Relaxed structures from a DFT study of the aqueous cleavage of the B-F bond of [BF3-F]⁻ by acid hydrolysis with H3O⁺; 3 further explicit waters

They can include metastable forms and fragments. Learned potentials proposed many of the starting structures.

The reactants' complex (1 B, 4 F, 9 H and 4 O atoms, singlet), relaxed in B3LYP-D4 in a continuum of water:
18
pbc="F F F"
F -1.483 0.838 -1.369
B -1.302 1.819 -0.367
F -2.064 2.949 -0.669
F 0.067 2.17 -0.301
F -1.707 1.286 0.881
O -1.157 -1.371 1.572
O 2.137 0.718 0.889
O 1.081 -1.553 0.327
O 0.343 -1.153 -2.099
H -1.08 -1.445 2.537
H 0.204 -1.531 0.862
H -1.422 -0.444 1.402
H 1.487 1.327 0.485
H 2.976 0.898 0.434
H 1.57 -0.681 0.559
H 0.809 -1.465 -0.659
H -0.118 -1.898 -2.515
H -0.339 -0.463 -1.969

The products' complex (1 B, 4 F, 9 H and 4 O atoms, singlet), relaxed in B3LYP-D4 in a continuum of water:
18
pbc="F F F"
F -3.234 -0.043 -0.381
B -2.042 0.612 -0.68
F -1.501 1.186 0.494
F -2.213 1.591 -1.654
F -0.511 -2.307 0.419
O -1.083 -0.412 -1.233
O 1.287 1.157 0.849
O 1.22 -1.365 1.747
O 1.195 0.538 -1.818
H -0.158 -0.038 -1.525
H 0.986 -1.374 2.69
H -0.904 -1.179 -0.612
H 0.344 1.413 0.862
H 1.767 1.86 1.315
H 0.254 -1.898 1.034
H 1.301 -0.404 1.49
H 1.466 0.814 -0.91
H 1.826 -0.148 -2.086
